Relaxed structures: Tl4O5Te

In Tl4O5Te, every O atom was replaced by S or Se. Each began in the structure of Tl4O5Te, and the atoms and the lattice relaxed within its symmetry.

Tl4O5Te (I4/m), unstable to distortion according to a learned potential, relaxed in PBEsol (VASP):
{"group": "I4/m", "cell": {"a": 9.46, "c": 3.996}, "sites": [["O", "2b", 0, 0, 0.5], ["O", "8h", 0.1432, 0.8541, 0], ["Te", "2a", 0, 0, 0], ["Tl", "8h", 0.0812, 0.2998, 0.5]]}

Tl4S5Te (I4/m), unstable to distortion according to a learned potential, relaxed in PBEsol (VASP):
{"group": "I4/m", "cell": {"a": 9.172, "c": 5.723}, "sites": [["S", "2b", 0, 0, 0.5], ["S", "8h", 0.0978, 0.2768, 0], ["Te", "2a", 0, 0, 0], ["Tl", "8h", 0.0929, 0.3033, 0.5]]}

Tl4Se5Te (I4/m), relaxed in PBEsol (VASP):
{"group": "I4/m", "cell": {"a": 9.481, "c": 5.933}, "sites": [["Se", "2b", 0, 0, 0.5], ["Se", "8h", 0.1013, 0.283, 0], ["Te", "2a", 0, 0, 0], ["Tl", "8h", 0.0914, 0.3052, 0.5]]}
